Relaxed structures from a DFT study of the Si-terminated fluorite CoSi2(111) / 27.8 O atoms per nm² / Si-terminated fluorite CoSi2(111) junction

They can include metastable forms and reference structures, such as a clean host or a free molecule. Learned potentials proposed many of the starting structures, and made any amorphous part.

The stack (Co41O17Si82), relaxed in r2SCAN under constraints:
140
Lattice="6.5102 0 0 -3.2551 9.3966 0 0 0 44" pbc="T T F"
Si 2.17 0 6.5
Si 5.425 1.879 6.5
Si 2.17 3.759 6.5
Si -1.085 5.638 6.5
Si 2.17 7.517 6.5
Co 0 0 7.267
Co 3.255 1.879 7.267
Co 0 3.759 7.267
Co 3.255 5.638 7.267
Co 0 7.517 7.267
Si 4.34 0 8.034
Si 1.085 1.879 8.034
Si 4.34 3.759 8.034
Si 1.085 5.638 8.034
Si -2.17 7.517 8.034
Si 0 0 9.569
Si 3.255 1.879 9.569
Si 0 3.759 9.569
Si 3.255 5.638 9.569
Si 0 7.517 9.569
Co 4.34 0 10.336
Co 1.085 1.879 10.336
Co 4.34 3.759 10.336
Co 1.085 5.638 10.336
Co -2.17 7.517 10.336
Si 2.17 0 11.103
Si 5.425 1.879 11.103
Si 2.17 3.759 11.103
Si -1.085 5.638 11.103
Si 2.17 7.517 11.103
Si -2.158 7.518 12.54
Si 4.353 0.009 12.574
Si 1.077 1.886 12.582
Si 4.325 3.738 12.577
Si 1.086 5.624 12.57
Co 2.188 0.032 13.427
Co -1.087 5.603 13.425
Co 2.17 7.515 13.425
Co 5.431 1.868 13.467
Co 2.141 3.751 13.457
Si 0.009 7.509 14.271
Si 0.002 0.002 14.391
Si 3.252 1.865 14.377
Si 3.252 5.634 14.416
Si -0.012 3.763 14.565
Co -2.151 7.524 14.776
Co 1.073 1.886 14.939
Co 4.315 3.745 14.882
Co 1.08 5.659 14.876
Co 1.105 9.347 14.912
Si -1.074 5.687 15.831
Si -1.077 9.37 15.772
Si 5.352 1.86 15.921
Si 2.249 7.466 15.933
Si 2.164 3.797 15.953
O -1.316 5.939 17.423
O 5.117 1.717 17.522
O 2.795 7.308 17.497
O 1.99 3.94 17.585
Si 4.045 6.651 18.331
Si 4.434 1.532 18.971
O 3.49 0.205 19.056
Si 2.612 4.085 19.072
O 3.454 5.458 19.241
O -1.724 7.783 19.201
O 3.552 2.816 19.353
O 5.664 1.44 19.989
Si -0.796 8.806 20.035
O 1.463 4.161 20.232
O 1.484 0.481 20.746
Si -0.025 0.81 21.205
O 0.024 8.017 21.183
O 1.995 6.382 21.578
Si 1.724 4.8 21.698
O 2.466 8.877 21.701
Si 1.337 7.779 22.143
O 0.057 1.907 22.386
O 2.964 3.98 22.362
O 0.446 4.693 22.754
Si 3.202 0.189 23.877
Si -0.025 1.904 24.02
Si 3.326 3.81 23.971
Si -0.093 5.75 23.984
Si 3.326 7.599 24.16
Co 1.052 7.66 24.471
Co 1.034 3.872 24.687
Co 4.309 1.92 24.822
Co 4.331 5.706 24.787
Co 1.174 0.057 24.859
Si 5.507 0.082 25.38
Si 2.116 2.067 25.372
Si 2.139 5.729 25.426
Si -1.097 3.828 25.455
Si -1.076 7.531 25.458
Co 3.323 0.011 26.262
Si 1.129 3.818 26.978
Si 1.161 7.496 26.994
Si 1.008 0.064 27.094
Si 4.421 2.043 27.064
Si 4.395 5.712 27.051
Co 5.371 0.058 27.74
Co 2.22 1.897 27.705
Co 2.219 5.685 27.749
Co -1.012 3.864 27.789
Co -1.019 7.637 27.754
Si 0.037 1.942 28.533
Si 3.288 3.812 28.53
Si 0.049 5.734 28.545
Si 3.293 7.584 28.536
Si 3.266 0.081 28.636
Si 5.465 0.066 30.072
Si 2.21 1.945 30.072
Si -1.045 3.824 30.072
Si 2.21 5.704 30.072
Si -1.045 7.583 30.072
Co 3.295 0.066 30.84
Co 0.04 1.945 30.84
Co 3.295 3.824 30.84
Co 0.04 5.704 30.84
Co 3.295 7.583 30.84
Si 1.125 0.066 31.607
Si 4.38 1.945 31.607
Si 1.125 3.824 31.607
Si 4.38 5.704 31.607
Si 1.125 7.583 31.607
Si 3.295 0.066 33.141
Si 0.04 1.945 33.141
Si 3.295 3.824 33.141
Si 0.04 5.704 33.141
Si 3.295 7.583 33.141
Co 1.125 0.066 33.908
Co 4.38 1.945 33.908
Co 1.125 3.824 33.908
Co 4.38 5.704 33.908
Co 1.125 7.583 33.908
Si 5.465 0.066 34.676
Si 2.21 1.945 34.676
Si -1.045 3.824 34.676
Si 2.21 5.704 34.676
Si -1.045 7.583 34.676

The stack (Co41O17Si82), relaxed in r2SCAN under constraints:
140
Lattice="6.5102 0 0 -3.2551 9.3966 0 0 0 44" pbc="T T F"
Si 2.17 0 6.5
Si 5.425 1.879 6.5
Si 2.17 3.759 6.5
Si -1.085 5.638 6.5
Si 2.17 7.517 6.5
Co 0 0 7.267
Co 3.255 1.879 7.267
Co 0 3.759 7.267
Co 3.255 5.638 7.267
Co 0 7.517 7.267
Si 4.34 0 8.034
Si 1.085 1.879 8.034
Si 4.34 3.759 8.034
Si 1.085 5.638 8.034
Si -2.17 7.517 8.034
Si 0 0 9.569
Si 3.255 1.879 9.569
Si 0 3.759 9.569
Si 3.255 5.638 9.569
Si 0 7.517 9.569
Co 4.34 0 10.336
Co 1.085 1.879 10.336
Co 4.34 3.759 10.336
Co 1.085 5.638 10.336
Co -2.17 7.517 10.336
Si 2.17 0 11.103
Si 5.425 1.879 11.103
Si 2.17 3.759 11.103
Si -1.085 5.638 11.103
Si 2.17 7.517 11.103
Si -2.158 7.514 12.538
Si 4.354 0.013 12.571
Si 1.076 1.889 12.585
Si 4.328 3.739 12.577
Si 1.086 5.62 12.572
Co 2.183 0.036 13.423
Co -1.082 5.604 13.427
Co 2.166 7.511 13.423
Co 5.436 1.869 13.467
Co 2.143 3.749 13.463
Si 0.003 7.504 14.257
Si 6.503 0.007 14.388
Si 3.252 1.868 14.362
Si 3.26 5.635 14.414
Si -0.004 3.762 14.635
Co -2.159 7.532 14.769
Co 4.337 3.749 14.875
Co 1.082 5.655 14.885
Co 1.095 9.343 14.899
Co 1.07 1.882 14.956
Si -1.081 9.369 15.765
Si 2.227 3.781 15.915
Si -1.074 5.736 15.86
Si 2.225 7.464 15.914
Si 5.303 1.832 15.953
O -1.303 6.128 17.437
O 4.947 1.622 17.539
O 2.297 3.858 17.538
O 2.718 7.29 17.486
Si 3.997 6.742 18.348
Si 4.293 1.43 19.006
O 3.077 0.355 19.143
Si 2.805 4.094 19.053
O 3.548 5.503 19.269
O -1.995 7.933 19.287
O 3.761 2.873 19.502
O 5.46 0.857 19.944
O 1.498 4.168 19.964
Si -1.086 8.9 20.194
O 1.24 0.518 21.078
Si -0.206 1.251 21.244
O -0.204 8.017 21.236
O -0.152 2.855 21.374
Si 0.895 4.067 21.438
O 0.112 5.45 21.781
Si 0.353 6.974 22.371
O 2.057 3.656 22.508
O 2.002 7.129 22.49
O 5.499 0.824 22.576
Si -1.156 8.97 24.03
Si 5.361 1.332 24.137
Si 2.125 3.275 24.119
Si 2.219 7.081 24.146
Si -1.164 5.147 24.28
Co -0.076 7.104 24.697
Co 3.17 1.356 24.938
Co -0.108 3.292 24.91
Co 3.206 5.138 24.963
Co 3.322 8.886 25.062
Si 0.997 1.482 25.521
Si 1.031 5.172 25.521
Si 1.133 8.908 25.482
Si 4.259 3.234 25.575
Si -2.204 6.962 25.57
Co -1.041 8.858 26.433
Si 0.057 6.926 27.126
Si 3.307 1.464 27.194
Si 0.027 3.241 27.175
Si 3.291 5.146 27.213
Si 3.162 8.881 27.269
Co 1.115 1.318 27.867
Co 4.383 3.283 27.927
Co 1.122 5.112 27.877
Co -2.127 7.056 27.888
Co 1.015 8.882 27.871
Si 5.436 1.366 28.678
Si 2.18 3.233 28.677
Si -1.054 5.157 28.675
Si 2.181 7.01 28.682
Si -1.091 8.893 28.782
Si 1.102 1.369 30.213
Si 4.357 3.248 30.213
Si 1.102 5.128 30.213
Si -2.153 7.007 30.213
Si 1.102 8.886 30.213
Co 5.442 1.369 30.98
Co 2.187 3.248 30.98
Co -1.068 5.128 30.98
Co 2.187 7.007 30.98
Co -1.068 8.886 30.98
Si 3.272 1.369 31.747
Si 0.017 3.248 31.747
Si 3.272 5.128 31.747
Si 0.017 7.007 31.747
Si 3.272 8.886 31.747
Si 5.442 1.369 33.282
Si 2.187 3.248 33.282
Si -1.068 5.128 33.282
Si 2.187 7.007 33.282
Si -1.068 8.886 33.282
Co 3.272 1.369 34.049
Co 0.017 3.248 34.049
Co 3.272 5.128 34.049
Co 0.017 7.007 34.049
Co 3.272 8.886 34.049
Si 1.102 1.369 34.816
Si 4.357 3.248 34.816
Si 1.102 5.128 34.816
Si -2.153 7.007 34.816
Si 1.102 8.886 34.816

The stack (Co41O17Si82), relaxed in r2SCAN under constraints:
140
Lattice="6.5102 0 0 -3.2551 9.3966 0 0 0 44" pbc="T T F"
Si 2.17 0 6.5
Si 5.425 1.879 6.5
Si 2.17 3.759 6.5
Si -1.085 5.638 6.5
Si 2.17 7.517 6.5
Co 0 0 7.267
Co 3.255 1.879 7.267
Co 0 3.759 7.267
Co 3.255 5.638 7.267
Co 0 7.517 7.267
Si 4.34 0 8.034
Si 1.085 1.879 8.034
Si 4.34 3.759 8.034
Si 1.085 5.638 8.034
Si -2.17 7.517 8.034
Si 0 0 9.569
Si 3.255 1.879 9.569
Si 0 3.759 9.569
Si 3.255 5.638 9.569
Si 0 7.517 9.569
Co 4.34 0 10.336
Co 1.085 1.879 10.336
Co 4.34 3.759 10.336
Co 1.085 5.638 10.336
Co -2.17 7.517 10.336
Si 2.17 0 11.103
Si 5.425 1.879 11.103
Si 2.17 3.759 11.103
Si -1.085 5.638 11.103
Si 2.17 7.517 11.103
Si -2.158 7.518 12.54
Si 4.353 0.01 12.574
Si 1.077 1.886 12.582
Si 4.325 3.738 12.577
Si 1.085 5.623 12.57
Co 2.188 0.032 13.427
Co -1.087 5.603 13.425
Co 2.169 7.515 13.425
Co 5.432 1.868 13.467
Co 2.142 3.75 13.458
Si 0.009 7.509 14.271
Si 0.001 0.002 14.387
Si 3.252 1.865 14.377
Si 3.254 5.634 14.416
Si -0.011 3.762 14.57
Co -2.152 7.525 14.775
Co 1.072 1.885 14.941
Co 4.318 3.745 14.882
Co 1.08 5.659 14.876
Co 1.105 9.348 14.913
Si -1.074 5.691 15.833
Si -1.078 9.37 15.771
Si 5.345 1.857 15.932
Si 2.174 3.792 15.94
Si 2.245 7.468 15.928
O -1.314 5.96 17.424
O 5.098 1.715 17.536
O 2.786 7.313 17.495
O 2.024 3.921 17.572
Si 4.038 6.663 18.328
Si 4.424 1.534 18.99
O 3.451 0.228 19.086
Si 2.624 4.089 19.062
O 3.454 5.467 19.237
O -1.752 7.802 19.207
O 3.571 2.835 19.389
O 5.656 1.404 20.006
Si -0.823 8.81 20.057
O 1.436 4.163 20.176
O 1.457 0.455 20.816
Si -0.057 0.799 21.249
O 0.011 7.99 21.178
O 2.004 6.359 21.573
Si 1.576 4.799 21.654
O 2.421 8.877 21.767
Si 1.313 7.736 22.146
O -0.001 1.922 22.418
O 2.666 3.908 22.464
O 0.168 4.799 22.493
Si -0.287 5.766 23.735
Si 3.1 0.071 23.895
Si -0.164 1.848 24.044
Si 3.216 3.787 24.006
Si 3.253 7.536 24.195
Co 0.97 7.482 24.471
Co 4.155 1.851 24.804
Co 4.331 5.634 24.791
Co 1.045 0.057 24.867
Si 1.945 2.128 25.34
Si 5.373 0.011 25.395
Si -1.132 3.676 25.354
Si 2.16 5.577 25.384
Si -1.178 7.547 25.42
Co 0.011 5.615 26.148
Co -0.039 9.353 26.269
Si 0.907 -0.001 27.103
Si 4.328 2.004 27.061
Si 1.073 3.696 27.099
Si 4.184 5.665 27.067
Si 1.08 7.513 27.077
Co 2.132 1.828 27.7
Co -1.077 3.866 27.712
Co 2.042 5.616 27.726
Co -1.126 7.521 27.733
Co 5.28 0.036 27.77
Si 3.154 0.005 28.65
Si -0.07 1.902 28.563
Si 3.216 3.764 28.556
Si -0.062 5.688 28.65
Si 3.176 7.52 28.552
Si 5.361 0.014 30.088
Si 2.106 1.894 30.088
Si -1.149 3.773 30.088
Si 2.106 5.652 30.088
Si -1.149 7.532 30.088
Co 3.191 0.014 30.855
Co -0.064 1.894 30.855
Co 3.191 3.773 30.855
Co -0.064 5.652 30.855
Co 3.191 7.532 30.855
Si 1.021 0.014 31.622
Si 4.276 1.894 31.622
Si 1.021 3.773 31.622
Si 4.276 5.652 31.622
Si 1.021 7.532 31.622
Si 3.191 0.014 33.157
Si -0.064 1.894 33.157
Si 3.191 3.773 33.157
Si -0.064 5.652 33.157
Si 3.191 7.532 33.157
Co 1.021 0.014 33.924
Co 4.276 1.894 33.924
Co 1.021 3.773 33.924
Co 4.276 5.652 33.924
Co 1.021 7.532 33.924
Si 5.361 0.014 34.691
Si 2.106 1.894 34.691
Si -1.149 3.773 34.691
Si 2.106 5.652 34.691
Si -1.149 7.532 34.691

The stack (Co41O17Si82), relaxed in r2SCAN under constraints:
140
Lattice="6.5102 0 0 -3.2551 9.3966 0 0 0 44" pbc="T T F"
Si 2.17 0 6.5
Si 5.425 1.879 6.5
Si 2.17 3.759 6.5
Si -1.085 5.638 6.5
Si 2.17 7.517 6.5
Co 0 0 7.267
Co 3.255 1.879 7.267
Co 0 3.759 7.267
Co 3.255 5.638 7.267
Co 0 7.517 7.267
Si 4.34 0 8.034
Si 1.085 1.879 8.034
Si 4.34 3.759 8.034
Si 1.085 5.638 8.034
Si -2.17 7.517 8.034
Si 0 0 9.569
Si 3.255 1.879 9.569
Si 0 3.759 9.569
Si 3.255 5.638 9.569
Si 0 7.517 9.569
Co 4.34 0 10.336
Co 1.085 1.879 10.336
Co 4.34 3.759 10.336
Co 1.085 5.638 10.336
Co -2.17 7.517 10.336
Si 2.17 0 11.103
Si 5.425 1.879 11.103
Si 2.17 3.759 11.103
Si -1.085 5.638 11.103
Si 2.17 7.517 11.103
Si -2.158 7.516 12.537
Si 4.356 0.016 12.572
Si 1.081 1.889 12.584
Si 4.322 3.731 12.582
Si 1.081 5.619 12.569
Co 2.19 0.036 13.422
Co -1.097 5.595 13.424
Co 2.164 7.516 13.425
Co 5.443 1.873 13.469
Co 2.143 3.749 13.462
Si 0.006 7.515 14.281
Si 0.009 0.012 14.37
Si 3.257 1.867 14.388
Si 3.246 5.622 14.405
Si -0.014 3.749 14.58
Co -2.153 7.523 14.765
Co 4.314 3.723 14.899
Co 1.065 5.655 14.87
Co 1.107 9.369 14.906
Co 1.089 1.889 14.959
Si -1.098 5.668 15.808
Si -1.075 9.363 15.762
Si 2.191 7.5 15.858
Si 5.409 1.823 15.991
Si 2.162 3.834 16
O -1.518 5.771 17.379
O 2.715 7.411 17.418
O 5.389 1.631 17.637
O 2.004 4.104 17.633
Si 3.992 6.757 18.198
O 3.133 0.746 18.702
O -1.545 7.91 18.735
Si 4.408 1.746 18.923
O 3.982 3.276 19.07
Si 2.755 4.298 19.064
O 3.325 5.801 19.314
Si -1.076 9.183 19.585
O 0.864 0.57 20.035
O 5.037 1.391 20.367
O 1.818 4.011 20.359
O -0.331 8.699 20.923
Si 6.132 0.424 21.036
O 0.654 6.259 21.012
O 2.252 8.323 21.173
Si 1.425 4.962 21.604
Si 0.785 7.756 21.598
O 0.096 0.828 22.515
O 0.38 4.167 22.544
O 2.681 5.523 22.491
Si 0.047 7.992 23.836
Si 3.403 2.062 24.005
Si 3.409 5.775 23.959
Si 0.116 0.305 24.074
Si 0.068 3.896 24.122
Co -2.01 7.666 24.742
Co 4.436 0.205 24.945
Co 4.427 3.918 24.871
Co 1.283 2.197 24.995
Si 2.207 0.221 25.388
Si -0.93 5.772 25.41
Si 2.373 7.709 25.406
Si 5.604 2.064 25.479
Si 2.22 4.193 25.472
Co 0.191 7.621 26.208
Co 3.403 2.117 26.409
Si 4.531 4.084 27.139
Si -2.133 7.738 27.06
Si 4.566 0.217 27.185
Si 1.133 2.09 27.206
Si 1.268 5.777 27.171
Co 2.333 0.186 27.754
Co 2.335 3.932 27.822
Co -0.898 5.951 27.791
Co 2.245 7.689 27.796
Co 5.511 2.135 27.868
Si 0.139 0.188 28.617
Si 0.134 4.006 28.644
Si 3.421 5.859 28.633
Si 3.359 2.079 28.725
Si 0.137 7.763 28.71
Si 2.312 0.22 30.16
Si 5.567 2.1 30.16
Si 2.312 3.979 30.16
Si -0.943 5.858 30.16
Si 2.312 7.738 30.16
Co 0.142 0.22 30.927
Co 3.397 2.1 30.927
Co 0.142 3.979 30.927
Co 3.397 5.858 30.927
Co 0.142 7.738 30.927
Si 4.482 0.22 31.694
Si 1.227 2.1 31.694
Si 4.482 3.979 31.694
Si 1.227 5.858 31.694
Si -2.028 7.738 31.694
Si 0.142 0.22 33.229
Si 3.397 2.1 33.229
Si 0.142 3.979 33.229
Si 3.397 5.858 33.229
Si 0.142 7.738 33.229
Co 4.482 0.22 33.996
Co 1.227 2.1 33.996
Co 4.482 3.979 33.996
Co 1.227 5.858 33.996
Co -2.028 7.738 33.996
Si 2.312 0.22 34.763
Si 5.567 2.1 34.763
Si 2.312 3.979 34.763
Si -0.943 5.858 34.763
Si 2.312 7.738 34.763

The stack (Co40O17Si80), relaxed in r2SCAN under constraints:
137
Lattice="6.5102 0 0 -3.2551 9.3966 0 0 0 44" pbc="T T F"
Si 2.17 0 6.5
Si 5.425 1.879 6.5
Si 2.17 3.759 6.5
Si -1.085 5.638 6.5
Si 2.17 7.517 6.5
Co 0 0 7.267
Co 3.255 1.879 7.267
Co 0 3.759 7.267
Co 3.255 5.638 7.267
Co 0 7.517 7.267
Si 4.34 0 8.034
Si 1.085 1.879 8.034
Si 4.34 3.759 8.034
Si 1.085 5.638 8.034
Si -2.17 7.517 8.034
Si 0 0 9.569
Si 3.255 1.879 9.569
Si 0 3.759 9.569
Si 3.255 5.638 9.569
Si 0 7.517 9.569
Co 4.34 0 10.336
Co 1.085 1.879 10.336
Co 4.34 3.759 10.336
Co 1.085 5.638 10.336
Co -2.17 7.517 10.336
Si 2.17 0 11.103
Si 5.425 1.879 11.103
Si 2.17 3.759 11.103
Si -1.085 5.638 11.103
Si 2.17 7.517 11.103
Si -2.158 7.519 12.542
Si 4.354 0.009 12.576
Si 1.076 1.883 12.582
Si 4.325 3.738 12.574
Si 1.085 5.626 12.57
Co 2.19 0.031 13.428
Co -1.087 5.606 13.424
Co 2.171 7.517 13.426
Co 5.43 1.865 13.465
Co 2.138 3.75 13.455
Si 0.01 7.511 14.273
Si 6.509 0 14.39
Si 3.251 1.863 14.379
Si 3.255 5.637 14.417
Si -0.012 3.762 14.572
Co -2.15 7.526 14.78
Co 1.067 1.88 14.936
Co 4.319 3.746 14.868
Co 1.081 5.662 14.873
Co 1.106 9.348 14.923
Si -1.073 5.69 15.84
Si -1.078 9.372 15.775
Si 5.331 1.861 15.949
Si 2.18 3.784 15.907
Si 2.258 7.462 15.949
O -1.311 5.953 17.43
O 2.03 3.894 17.525
O 2.807 7.306 17.513
O 5.05 1.761 17.554
Si 4.041 6.628 18.36
O 3.354 0.198 18.982
Si 4.327 1.506 18.979
Si 2.56 4.07 19.039
O 3.441 5.411 19.224
O -1.745 7.716 19.293
O 3.454 2.788 19.417
O 5.505 1.292 20.038
O 1.28 4.229 20.031
Si -0.848 8.819 20.064
O 1.398 0.498 20.724
Si -0.11 0.724 21.231
O 0.037 8.174 21.244
Si 1.325 4.87 21.515
O 1.918 6.369 21.519
O 2.523 8.789 21.869
O -0.141 4.986 22.236
Si 1.308 7.741 22.201
O 2.357 3.905 22.344
O -0.067 1.849 22.399
Si -0.367 5.516 23.801
Si 2.619 3.719 23.943
Si -0.487 1.94 23.965
Co 0.801 7.452 24.465
Co 3.837 1.83 24.602
Co 3.82 5.774 24.551
Co 0.508 3.68 24.989
Si 4.795 3.817 25.062
Si -1.325 7.445 25.122
Si 1.88 9.329 25.072
Si 1.683 1.787 25.214
Si 1.682 5.582 25.287
Co -0.375 9.34 25.985
Si 4.078 1.926 26.809
Si 4.063 5.646 26.788
Si 0.821 7.405 26.827
Si -2.549 9.365 26.827
Si 0.923 3.72 27.086
Co -1.295 3.761 27.406
Co 1.826 9.37 27.426
Co 1.921 1.765 27.546
Co -1.365 7.534 27.492
Co 1.948 5.615 27.604
Si -0.29 1.827 28.334
Si 3.062 3.709 28.334
Si -0.293 5.647 28.333
Si 2.987 7.519 28.334
Si -0.258 9.341 28.4
Si 1.905 1.853 29.853
Si 5.16 3.732 29.853
Si 1.905 5.612 29.853
Si -1.35 7.491 29.853
Si 1.905 9.37 29.853
Co -0.265 1.853 30.62
Co 2.99 3.732 30.62
Co -0.265 5.612 30.62
Co 2.99 7.491 30.62
Co -0.265 9.37 30.62
Si 4.075 1.853 31.388
Si 0.82 3.732 31.388
Si 4.075 5.612 31.388
Si 0.82 7.491 31.388
Si -2.435 9.37 31.388
Si -0.265 1.853 32.922
Si 2.99 3.732 32.922
Si -0.265 5.612 32.922
Si 2.99 7.491 32.922
Si -0.265 9.37 32.922
Co 4.075 1.853 33.689
Co 0.82 3.732 33.689
Co 4.075 5.612 33.689
Co 0.82 7.491 33.689
Co -2.435 9.37 33.689
Si 1.905 1.853 34.457
Si 5.16 3.732 34.457
Si 1.905 5.612 34.457
Si -1.35 7.491 34.457
Si 1.905 9.37 34.457

The stack (Co40O17Si80), relaxed in r2SCAN under constraints:
137
Lattice="6.5102 0 0 -3.2551 9.3966 0 0 0 44" pbc="T T F"
Si 2.17 0 6.5
Si 5.425 1.879 6.5
Si 2.17 3.759 6.5
Si -1.085 5.638 6.5
Si 2.17 7.517 6.5
Co 0 0 7.267
Co 3.255 1.879 7.267
Co 0 3.759 7.267
Co 3.255 5.638 7.267
Co 0 7.517 7.267
Si 4.34 0 8.034
Si 1.085 1.879 8.034
Si 4.34 3.759 8.034
Si 1.085 5.638 8.034
Si -2.17 7.517 8.034
Si 0 0 9.569
Si 3.255 1.879 9.569
Si 0 3.759 9.569
Si 3.255 5.638 9.569
Si 0 7.517 9.569
Co 4.34 0 10.336
Co 1.085 1.879 10.336
Co 4.34 3.759 10.336
Co 1.085 5.638 10.336
Co -2.17 7.517 10.336
Si 2.17 0 11.103
Si 5.425 1.879 11.103
Si 2.17 3.759 11.103
Si -1.085 5.638 11.103
Si 2.17 7.517 11.103
Si -2.158 7.521 12.543
Si 4.355 0.01 12.577
Si 1.079 1.883 12.581
Si 4.325 3.735 12.575
Si 1.082 5.625 12.567
Co 2.194 0.031 13.43
Co -1.096 5.607 13.422
Co 2.168 7.521 13.431
Co 5.434 1.865 13.465
Co 2.139 3.747 13.454
Si 0.01 7.517 14.291
Si 0.003 0.003 14.367
Si 3.256 1.862 14.402
Si 3.249 5.632 14.408
Si -0.016 3.754 14.543
Co -2.151 7.524 14.786
Co 1.072 1.879 14.941
Co 4.318 3.736 14.873
Co 1.069 5.657 14.862
Co 1.112 9.363 14.932
Si -1.089 5.665 15.824
Si -1.08 9.369 15.772
Si 2.167 3.795 15.903
Si 2.225 7.473 15.909
Si 5.373 1.862 15.985
O -1.413 5.828 17.418
O 2.001 3.967 17.522
O 2.749 7.308 17.479
O 5.238 1.804 17.639
Si 3.98 6.612 18.299
O 3.318 0.283 18.678
Si 4.318 1.552 18.944
Si 2.522 4.116 19.037
O -1.717 7.717 19.14
O 3.333 5.502 19.276
O 3.475 2.861 19.357
Si -1.005 9.031 19.707
O 1.142 0.761 20.001
O 1.243 4.191 20.045
O 5.147 1.166 20.272
Si -0.038 0.801 21.089
O -0.292 8.732 21.132
O 0.856 6.498 21.367
Si 1.195 4.914 21.49
O 3.109 8.761 21.877
O 2.675 4.7 22.133
O 0.29 1.865 22.232
Si 0.448 7.815 22.22
O 0.065 4.336 22.491
Si -0.055 2.948 23.411
Si 2.982 8.403 23.508
Si 3.122 4.747 23.709
Co 0.879 8.335 24.253
Co 4.316 2.817 24.379
Co 4.154 6.672 24.419
Si 1.94 2.908 24.834
Si -1.284 8.568 24.789
Si 5.289 0.828 24.886
Si -1.346 4.733 25.002
Si 1.973 6.507 24.954
Co 3.016 0.98 25.712
Co -0.21 6.505 25.804
Si 0.776 0.923 26.5
Si 4.167 2.917 26.623
Si 0.89 4.634 26.598
Si 4.012 6.609 26.649
Si 0.922 8.463 26.564
Co 5.158 0.971 27.239
Co 1.938 2.774 27.156
Co -1.309 8.498 27.179
Co -1.295 4.774 27.301
Co 1.884 6.548 27.285
Si 3.01 0.958 28.128
Si -0.222 2.83 28.09
Si 3.015 4.681 28.087
Si 3.012 8.474 28.077
Si -0.255 6.635 28.15
Si 5.19 0.952 29.598
Si 1.935 2.831 29.598
Si -1.32 4.71 29.598
Si 1.935 6.59 29.598
Si -1.32 8.469 29.598
Co 3.02 0.952 30.365
Co -0.235 2.831 30.365
Co 3.02 4.71 30.365
Co -0.235 6.59 30.365
Co 3.02 8.469 30.365
Si 0.85 0.952 31.133
Si 4.105 2.831 31.133
Si 0.85 4.71 31.133
Si 4.105 6.59 31.133
Si 0.85 8.469 31.133
Si 3.02 0.952 32.667
Si -0.235 2.831 32.667
Si 3.02 4.71 32.667
Si -0.235 6.59 32.667
Si 3.02 8.469 32.667
Co 0.85 0.952 33.434
Co 4.105 2.831 33.434
Co 0.85 4.71 33.434
Co 4.105 6.59 33.434
Co 0.85 8.469 33.434
Si 5.19 0.952 34.202
Si 1.935 2.831 34.202
Si -1.32 4.71 34.202
Si 1.935 6.59 34.202
Si -1.32 8.469 34.202
